Relaxed structures from a DFT study of Sb on Cu's site at the 1/2⟨110⟩ 60° dislocation in Cu (Fm-3m)

They can include metastable forms and reference structures, such as a clean host or a free molecule. Learned potentials proposed many of the starting structures, and made any amorphous part.

The defect in the dipole's cell (Cu629Sb), relaxed in PBEsol with the first 420 atoms held:
630
Lattice="38.3183 0 -0.6299 1.134 24.7042 0.6525 0 0 7.559" pbc="T T T"
Cu 37.302 9.267 -0.253
Cu 19.851 2.97 -0.183
Cu 34.447 11.239 -0.177
Cu 31.819 0.883 -0.057
Cu 24.316 2.868 -0.147
Cu 28.772 2.868 -0.083
Cu 25.798 4.902 -0.086
Cu 21.376 4.965 -0.121
Cu 16.905 5.121 -0.135
Cu 22.924 6.986 -0.073
Cu 27.272 6.958 -0.053
Cu 31.613 7.018 -0.056
Cu 18.603 7.118 -0.092
Cu 35.933 7.139 -0.117
Cu 33.022 9.123 -0.106
Cu 36.321 1.027 0.007
Cu 33.232 2.956 -0.027
Cu 37.722 3.107 0.033
Cu 30.205 4.933 -0.049
Cu 34.618 5.036 -0.019
Cu 1.882 7.311 0.271
Cu 34.638 21.572 0.59
Cu 36.044 23.65 0.636
Cu 2.519 1.179 0.718
Cu 0.779 5.183 0.729
Cu 37.773 19.651 0.664
Cu 39.147 21.733 0.676
Cu 3.948 3.23 0.837
Cu 36.519 17.538 0.844
Cu 7.054 1.239 0.867
Cu 38.01 13.446 0.908
Cu 16.083 1.089 0.986
Cu 11.574 1.232 0.953
Cu 8.514 3.272 1.002
Cu 5.376 5.264 1.049
Cu 36.582 11.314 0.997
Cu 35.155 15.408 1.004
Cu 22.087 2.905 1.091
Cu 26.544 2.857 1.143
Cu 17.604 3.058 1.067
Cu 13.071 3.241 1.051
Cu 19.151 5.034 1.129
Cu 14.624 5.216 1.125
Cu 9.965 5.306 1.124
Cu 38.073 7.225 1.056
Cu 35.164 9.186 1.094
Cu 33.741 13.292 1.095
Cu 29.57 0.842 1.157
Cu 34.068 0.947 1.237
Cu 31.001 2.902 1.207
Cu 23.59 4.921 1.154
Cu 28.002 4.907 1.194
Cu 32.408 4.977 1.225
Cu 20.756 7.04 1.176
Cu 25.098 6.959 1.198
Cu 29.444 6.98 1.209
Cu 33.777 7.071 1.185
Cu 16.478 7.215 1.163
Cu 8.213 7.37 1.197
Cu 12.332 7.409 1.169
Cu 30.876 9.075 1.191
Cu 13.807 9.441 1.219
Cu 9.595 9.493 1.25
Cu 32.311 11.181 1.15
Cu 35.471 3.026 1.258
Cu 36.843 5.107 1.274
Cu 5.38 9.435 1.33
Cu 6.79 11.538 1.327
Cu 15.279 11.455 1.26
Cu 11.032 11.574 1.276
Cu 8.23 13.638 1.325
Cu 12.496 13.624 1.302
Cu 9.696 15.72 1.333
Cu 6.839 17.767 1.347
Cu 3.883 19.775 1.335
Cu 2.234 23.81 1.326
Cu 4.005 7.338 1.35
Cu 2.533 11.462 1.442
Cu 3.964 13.57 1.393
Cu 1.111 15.571 1.445
Cu 5.401 15.675 1.358
Cu 2.503 17.683 1.365
Cu 11.186 17.778 1.36
Cu 8.288 19.837 1.367
Cu 12.703 19.811 1.406
Cu 5.296 21.849 1.355
Cu 9.753 21.882 1.421
Cu 6.732 23.905 1.412
Cu 1.119 9.351 1.524
Cu 14.21 21.822 1.469
Cu 15.713 23.815 1.548
Cu 11.227 23.913 1.505
Cu 0.26 1.11 1.93
Cu 35.528 19.575 1.856
Cu 36.899 21.653 1.904
Cu 33.785 23.576 1.852
Cu 38.3 23.733 1.927
Cu 1.669 3.186 1.986
Cu 38.663 17.619 2.031
Cu 4.785 1.219 2.052
Cu 9.318 1.248 2.18
Cu 13.827 1.177 2.232
Cu 6.231 3.251 2.2
Cu 3.078 5.236 2.17
Cu 38.716 11.397 2.162
Cu 37.29 15.494 2.156
Cu 34.39 17.446 2.242
Cu 19.851 2.97 2.336
Cu 15.343 3.156 2.32
Cu 10.794 3.279 2.294
Cu 37.302 9.267 2.267
Cu 34.447 11.239 2.343
Cu 35.876 13.363 2.262
Cu 24.316 2.868 2.373
Cu 28.772 2.868 2.437
Cu 25.798 4.902 2.434
Cu 21.376 4.965 2.399
Cu 16.905 5.121 2.384
Cu 7.662 5.286 2.365
Cu 12.299 5.29 2.387
Cu 22.924 6.986 2.447
Cu 18.603 7.118 2.427
Cu 35.933 7.139 2.403
Cu 14.389 7.326 2.424
Cu 10.282 7.41 2.438
Cu 33.022 9.123 2.414
Cu 31.819 0.883 2.463
Cu 36.321 1.027 2.526
Cu 33.232 2.956 2.492
Cu 30.205 4.933 2.47
Cu 34.618 5.036 2.501
Cu 27.272 6.958 2.466
Cu 31.613 7.018 2.463
Cu 6.117 7.343 2.503
Cu 15.915 9.339 2.473
Cu 7.49 9.461 2.54
Cu 11.7 9.499 2.49
Cu 13.156 11.537 2.525
Cu 37.722 3.107 2.552
Cu 4.665 11.505 2.634
Cu 8.911 11.566 2.556
Cu 6.098 13.609 2.611
Cu 10.362 13.648 2.569
Cu 7.548 15.706 2.6
Cu 11.843 15.705 2.593
Cu 4.669 17.732 2.61
Cu 13.359 17.744 2.632
Cu 9.011 17.784 2.611
Cu 1.675 19.72 2.579
Cu 6.086 19.815 2.609
Cu 10.493 19.836 2.647
Cu 3.066 21.799 2.589
Cu 7.524 21.876 2.647
Cu 4.482 23.87 2.623
Cu 3.256 9.406 2.669
Cu 1.828 13.517 2.715
Cu 3.254 15.63 2.651
Cu 11.98 21.866 2.709
Cu 8.982 23.918 2.724
Cu 1.882 7.311 2.79
Cu 13.468 23.881 2.791
Cu 34.638 21.572 3.11
Cu 2.519 1.179 3.238
Cu 0.779 5.183 3.249
Cu 37.773 19.651 3.183
Cu 39.147 21.733 3.195
Cu 36.044 23.65 3.156
Cu 7.054 1.239 3.387
Cu 3.948 3.23 3.357
Cu 38.01 13.446 3.427
Cu 36.519 17.538 3.364
Cu 16.083 1.089 3.505
Cu 11.574 1.232 3.472
Cu 8.514 3.272 3.521
Cu 36.582 11.314 3.517
Cu 35.155 15.408 3.524
Cu 22.087 2.905 3.61
Cu 17.604 3.058 3.587
Cu 13.071 3.241 3.571
Cu 19.151 5.034 3.649
Cu 14.624 5.216 3.644
Cu 5.376 5.264 3.569
Cu 9.965 5.306 3.644
Cu 38.073 7.225 3.576
Cu 35.164 9.186 3.614
Cu 33.741 13.292 3.615
Cu 29.57 0.842 3.676
Cu 26.544 2.857 3.662
Cu 31.001 2.902 3.727
Cu 23.59 4.921 3.674
Cu 28.002 4.907 3.713
Cu 32.408 4.977 3.744
Cu 20.756 7.04 3.696
Cu 25.098 6.959 3.718
Cu 29.444 6.98 3.729
Cu 33.777 7.071 3.705
Cu 16.478 7.215 3.683
Cu 8.213 7.37 3.717
Cu 12.332 7.409 3.689
Cu 30.876 9.075 3.711
Cu 13.807 9.441 3.739
Cu 32.311 11.181 3.669
Cu 34.068 0.947 3.757
Cu 35.471 3.026 3.777
Cu 36.843 5.107 3.793
Cu 5.38 9.435 3.849
Cu 9.595 9.493 3.769
Cu 6.79 11.538 3.847
Cu 15.279 11.455 3.779
Cu 11.032 11.574 3.796
Cu 8.23 13.638 3.844
Cu 12.496 13.624 3.822
Cu 2.234 23.81 3.846
Cu 4.005 7.338 3.87
Cu 3.964 13.57 3.913
Cu 5.401 15.675 3.878
Cu 9.696 15.72 3.853
Cu 2.503 17.683 3.885
Cu 6.839 17.767 3.866
Cu 11.186 17.778 3.88
Cu 3.883 19.775 3.854
Cu 8.288 19.837 3.887
Cu 12.703 19.811 3.925
Cu 5.296 21.849 3.875
Cu 9.753 21.882 3.941
Cu 6.732 23.905 3.932
Cu 1.119 9.351 4.043
Cu 2.533 11.462 3.961
Cu 1.111 15.571 3.965
Cu 14.21 21.822 3.989
Cu 11.227 23.913 4.024
Cu 15.713 23.815 4.068
Cu 0.26 1.11 4.449
Cu 35.528 19.575 4.376
Cu 36.899 21.653 4.424
Cu 33.785 23.576 4.372
Cu 38.3 23.733 4.447
Cu 1.669 3.186 4.505
Cu 38.663 17.619 4.55
Cu 4.785 1.219 4.571
Cu 9.318 1.248 4.7
Cu 6.231 3.251 4.719
Cu 3.078 5.236 4.69
Cu 38.716 11.397 4.681
Cu 37.29 15.494 4.676
Cu 13.827 1.177 4.751
Cu 15.343 3.156 4.84
Cu 10.794 3.279 4.814
Cu 37.302 9.267 4.786
Cu 35.876 13.363 4.781
Cu 34.39 17.446 4.762
Cu 24.316 2.868 4.892
Cu 19.851 2.97 4.856
Cu 21.376 4.965 4.919
Cu 16.905 5.121 4.904
Cu 7.662 5.286 4.885
Cu 12.299 5.29 4.907
Cu 18.603 7.118 4.947
Cu 35.933 7.139 4.922
Cu 14.389 7.326 4.943
Cu 33.022 9.123 4.934
Cu 34.447 11.239 4.862
Cu 31.819 0.883 4.982
Cu 36.321 1.027 5.046
Cu 28.772 2.868 4.956
Cu 33.232 2.956 5.012
Cu 25.798 4.902 4.953
Cu 30.205 4.933 4.99
Cu 34.618 5.036 5.02
Cu 22.924 6.986 4.966
Cu 27.272 6.958 4.986
Cu 31.613 7.018 4.983
Cu 6.117 7.343 5.022
Cu 10.282 7.41 4.958
Cu 15.915 9.339 4.992
Cu 11.7 9.499 5.01
Cu 13.156 11.537 5.045
Cu 37.722 3.107 5.072
Cu 7.49 9.461 5.06
Cu 8.911 11.566 5.076
Cu 6.098 13.609 5.131
Cu 10.362 13.648 5.089
Cu 7.548 15.706 5.12
Cu 11.843 15.705 5.113
Cu 4.669 17.732 5.129
Cu 9.011 17.784 5.13
Cu 1.675 19.72 5.099
Cu 6.086 19.815 5.129
Cu 3.066 21.799 5.109
Cu 4.482 23.87 5.142
Cu 3.256 9.406 5.188
Cu 4.665 11.505 5.153
Cu 1.828 13.517 5.234
Cu 3.254 15.63 5.17
Cu 13.359 17.744 5.151
Cu 10.493 19.836 5.167
Cu 7.524 21.876 5.167
Cu 11.98 21.866 5.229
Cu 8.982 23.918 5.244
Cu 1.882 7.311 5.31
Cu 13.468 23.881 5.311
Cu 34.638 21.571 5.63
Cu 37.773 19.651 5.703
Cu 39.147 21.733 5.715
Cu 36.044 23.65 5.675
Cu 2.519 1.179 5.758
Cu 0.779 5.183 5.768
Cu 7.054 1.239 5.907
Cu 3.948 3.23 5.877
Cu 38.01 13.446 5.947
Cu 36.519 17.538 5.883
Cu 16.083 1.089 6.025
Cu 11.574 1.232 5.992
Cu 8.514 3.272 6.041
Cu 36.582 11.314 6.036
Cu 35.155 15.408 6.043
Cu 22.087 2.905 6.13
Cu 17.604 3.058 6.107
Cu 13.071 3.241 6.09
Cu 5.376 5.264 6.088
Cu 38.073 7.225 6.096
Cu 35.164 9.186 6.133
Cu 33.741 13.292 6.134
Cu 29.57 0.842 6.196
Cu 26.544 2.857 6.182
Cu 31.001 2.902 6.247
Cu 23.59 4.921 6.194
Cu 28.002 4.907 6.233
Cu 19.151 5.034 6.168
Cu 14.624 5.216 6.164
Cu 9.965 5.306 6.164
Cu 20.756 7.04 6.215
Cu 25.098 6.959 6.237
Cu 29.444 6.98 6.249
Cu 33.777 7.071 6.224
Cu 16.478 7.215 6.202
Cu 8.213 7.37 6.236
Cu 12.332 7.409 6.209
Cu 30.876 9.075 6.231
Cu 32.311 11.181 6.189
Cu 34.068 0.947 6.277
Cu 35.471 3.026 6.297
Cu 32.408 4.977 6.264
Cu 36.843 5.107 6.313
Cu 13.807 9.441 6.258
Cu 9.595 9.493 6.289
Cu 15.279 11.455 6.299
Cu 11.032 11.574 6.316
Cu 12.496 13.624 6.342
Cu 4.005 7.338 6.389
Cu 5.38 9.435 6.369
Cu 6.79 11.538 6.367
Cu 3.964 13.57 6.433
Cu 8.23 13.638 6.364
Cu 5.401 15.675 6.397
Cu 9.696 15.72 6.373
Cu 2.503 17.683 6.404
Cu 6.839 17.767 6.386
Cu 11.186 17.778 6.4
Cu 3.883 19.775 6.374
Cu 8.288 19.837 6.406
Cu 12.703 19.811 6.445
Cu 5.296 21.849 6.395
Cu 2.234 23.81 6.365
Cu 2.533 11.462 6.481
Cu 1.111 15.571 6.484
Cu 14.21 21.822 6.509
Cu 9.753 21.882 6.461
Cu 6.732 23.905 6.452
Cu 11.227 23.913 6.544
Cu 1.119 9.351 6.563
Cu 15.713 23.815 6.588
Cu 35.528 19.575 6.895
Cu 36.899 21.653 6.944
Cu 33.785 23.576 6.892
Cu 0.26 1.11 6.969
Cu 1.669 3.186 7.025
Cu 38.3 23.733 6.966
Cu 4.785 1.219 7.091
Cu 38.663 17.619 7.07
Cu 9.318 1.248 7.22
Cu 6.231 3.251 7.239
Cu 3.078 5.236 7.209
Cu 38.716 11.397 7.201
Cu 37.29 15.494 7.196
Cu 13.827 1.177 7.271
Cu 10.794 3.279 7.334
Cu 35.876 13.363 7.301
Cu 34.39 17.446 7.281
Cu 15.343 3.156 7.359
Cu 7.662 5.286 7.405
Cu 12.299 5.29 7.426
Cu 6.117 7.343 7.542
Cu 14.389 7.326 7.463
Cu 10.282 7.41 7.478
Cu 15.915 9.339 7.512
Cu 11.7 9.499 7.53
Cu 7.49 9.461 7.58
Cu 13.156 11.537 7.565
Cu 8.911 11.566 7.595
Cu 10.362 13.648 7.61
Cu 7.548 15.706 7.64
Cu 11.843 15.705 7.633
Cu 4.669 17.732 7.649
Cu 1.675 19.72 7.619
Cu 6.086 19.815 7.648
Cu 3.066 21.799 7.628
Cu 3.256 9.406 7.708
Cu 4.665 11.505 7.673
Cu 6.098 13.609 7.651
Cu 3.254 15.63 7.69
Cu 13.359 17.744 7.671
Cu 9.011 17.784 7.651
Cu 10.493 19.836 7.686
Cu 7.524 21.876 7.688
Cu 11.98 21.866 7.75
Cu 4.482 23.87 7.662
Cu 1.828 13.517 7.754
Cu 8.982 23.918 7.763
Cu 13.468 23.881 7.83
Cu 18.335 0.994 -0.263
Cu 27.326 0.829 -0.155
Cu 22.832 0.857 -0.227
Cu 30.178 11.137 -0.065
Cu 31.61 13.241 -0.093
Cu 24.434 9.021 -0.038
Cu 28.731 9.037 -0.048
Cu 20.151 9.131 -0.045
Cu 21.645 11.148 -0.005
Cu 25.914 11.078 -0.018
Cu 23.114 13.166 0.029
Cu 27.365 13.168 -0.008
Cu 28.789 15.282 0.004
Cu 30.174 17.397 0.031
Cu 24.583 15.174 0.081
Cu 26.052 17.319 0.155
Cu 21.744 17.376 0.179
Cu 28.665 19.459 0.199
Cu 24.062 19.573 0.227
Cu 20.963 21.571 0.242
Cu 25.555 21.499 0.273
Cu 22.471 23.568 0.326
Cu 33.243 19.515 0.433
Cu 30.089 21.495 0.38
Cu 27.005 23.51 0.39
Cu 31.528 23.53 0.525
Cu 20.583 0.916 1.01
Cu 25.078 0.829 1.062
Cu 26.584 9.015 1.221
Cu 22.289 9.063 1.22
Cu 18.027 9.227 1.212
Cu 28.046 11.1 1.224
Cu 29.485 13.205 1.216
Cu 30.9 15.307 1.207
Cu 32.278 17.401 1.165
Cu 23.78 11.095 1.251
Cu 19.519 11.24 1.255
Cu 25.248 13.142 1.28
Cu 20.99 13.254 1.294
Cu 16.745 13.464 1.299
Cu 26.693 15.231 1.305
Cu 22.45 15.269 1.339
Cu 18.218 15.474 1.343
Cu 13.978 15.657 1.338
Cu 23.898 17.361 1.436
Cu 28.091 17.375 1.359
Cu 19.717 17.49 1.407
Cu 15.505 17.684 1.383
Cu 21.709 19.521 1.439
Cu 26.385 19.452 1.442
Cu 17.151 19.687 1.428
Cu 30.948 19.482 1.527
Cu 23.23 21.531 1.516
Cu 18.7 21.66 1.491
Cu 27.815 21.483 1.572
Cu 24.736 23.518 1.615
Cu 20.215 23.635 1.573
Cu 32.368 21.518 1.748
Cu 29.262 23.51 1.709
Cu 22.832 0.858 2.291
Cu 18.336 0.993 2.257
Cu 27.323 0.825 2.365
Cu 31.609 13.242 2.427
Cu 33.023 15.342 2.381
Cu 24.435 9.023 2.483
Cu 28.731 9.037 2.471
Cu 20.152 9.135 2.475
Cu 25.916 11.078 2.502
Cu 30.177 11.137 2.455
Cu 21.647 11.158 2.514
Cu 17.398 11.347 2.516
Cu 23.121 13.185 2.545
Cu 27.371 13.164 2.513
Cu 28.796 15.277 2.523
Cu 18.868 13.357 2.556
Cu 14.622 13.558 2.56
Cu 24.575 15.24 2.575
Cu 20.335 15.368 2.597
Cu 16.103 15.578 2.601
Cu 25.995 17.338 2.63
Cu 30.179 17.397 2.55
Cu 21.81 17.392 2.653
Cu 17.627 17.597 2.652
Cu 24.046 19.491 2.692
Cu 28.676 19.466 2.716
Cu 19.406 19.601 2.693
Cu 14.921 19.762 2.68
Cu 16.449 21.75 2.743
Cu 25.528 21.479 2.796
Cu 20.957 21.574 2.76
Cu 22.467 23.573 2.845
Cu 17.963 23.725 2.822
Cu 30.094 21.499 2.899
Cu 26.995 23.5 2.91
Cu 33.243 19.516 2.953
Cu 31.529 23.531 3.045
Cu 20.583 0.916 3.53
Cu 25.077 0.83 3.581
Cu 26.584 9.015 3.741
Cu 22.289 9.064 3.738
Cu 18.027 9.227 3.731
Cu 28.047 11.098 3.745
Cu 29.486 13.205 3.739
Cu 30.901 15.307 3.729
Cu 32.278 17.402 3.685
Cu 23.78 11.098 3.77
Cu 19.518 11.24 3.775
Cu 25.248 13.146 3.786
Cu 20.989 13.255 3.811
Cu 16.745 13.463 3.817
Cu 26.692 15.237 3.807
Cu 22.45 15.271 3.839
Cu 18.218 15.473 3.86
Cu 13.978 15.656 3.857
Cu 23.902 17.351 3.855
Cu 28.09 17.376 3.854
Cu 19.719 17.489 3.903
Cu 15.505 17.683 3.904
Cu 26.391 19.453 3.947
Cu 21.71 19.522 3.95
Cu 30.948 19.482 4.049
Cu 17.152 19.687 3.95
Cu 23.225 21.54 4.018
Cu 18.699 21.658 4.014
Cu 27.819 21.483 4.087
Cu 24.734 23.521 4.134
Cu 20.215 23.634 4.094
Cu 29.264 23.51 4.228
Cu 32.369 21.518 4.268
Cu 22.831 0.859 4.811
Cu 18.335 0.993 4.777
Cu 27.326 0.829 4.885
Cu 31.61 13.241 4.948
Cu 33.022 15.342 4.901
Cu 24.435 9.022 5.001
Cu 28.731 9.036 4.992
Cu 20.151 9.132 4.994
Cu 25.914 11.079 5.021
Cu 30.178 11.136 4.975
Cu 21.644 11.15 5.033
Cu 17.395 11.342 5.035
Cu 27.365 13.169 5.03
Cu 28.789 15.283 5.041
Cu 23.114 13.171 5.062
Cu 18.86 13.347 5.075
Cu 14.622 13.558 5.079
Cu 24.583 15.182 5.067
Cu 20.321 15.347 5.114
Cu 16.104 15.577 5.12
Cu 26.052 17.318 5.101
Cu 21.744 17.368 5.129
Cu 30.174 17.397 5.069
Cu 17.632 17.594 5.171
Cu 28.669 19.461 5.235
Cu 19.412 19.591 5.211
Cu 24.073 19.584 5.158
Cu 14.92 19.763 5.2
Cu 25.557 21.502 5.317
Cu 20.963 21.572 5.278
Cu 16.449 21.751 5.263
Cu 17.963 23.725 5.342
Cu 30.093 21.497 5.417
Cu 27.004 23.51 5.43
Cu 22.47 23.571 5.367
Cu 33.242 19.515 5.473
Cu 31.529 23.531 5.564
Cu 25.078 0.832 6.101
Cu 20.583 0.915 6.05
Cu 30.897 15.308 6.248
Cu 32.276 17.402 6.205
Cu 26.584 9.016 6.26
Cu 22.288 9.061 6.258
Cu 18.026 9.225 6.251
Cu 23.778 11.091 6.29
Cu 28.046 11.102 6.264
Cu 19.515 11.233 6.295
Cu 25.243 13.139 6.312
Cu 20.979 13.236 6.333
Cu 29.484 13.206 6.257
Cu 16.743 13.462 6.338
Cu 26.691 15.233 6.334
Cu 22.424 15.217 6.367
Cu 18.217 15.47 6.382
Cu 13.979 15.657 6.377
Sb 23.896 17.401 6.424
Cu 28.086 17.376 6.385
Cu 19.721 17.482 6.435
Cu 15.506 17.684 6.422
Cu 21.678 19.523 6.474
Cu 26.404 19.454 6.475
Cu 17.153 19.686 6.468
Cu 23.234 21.53 6.545
Cu 18.7 21.657 6.532
Cu 30.944 19.481 6.568
Cu 27.825 21.487 6.608
Cu 20.216 23.632 6.613
Cu 24.736 23.524 6.653
Cu 29.267 23.512 6.748
Cu 32.366 21.517 6.788
Cu 33.022 15.342 7.42
Cu 17.395 11.343 7.556
Cu 18.861 13.348 7.597
Cu 14.622 13.558 7.6
Cu 20.323 15.349 7.641
Cu 16.103 15.578 7.641
Cu 17.631 17.594 7.69
Cu 19.41 19.591 7.734
Cu 14.92 19.763 7.719
Cu 16.449 21.751 7.782
Cu 17.962 23.726 7.861
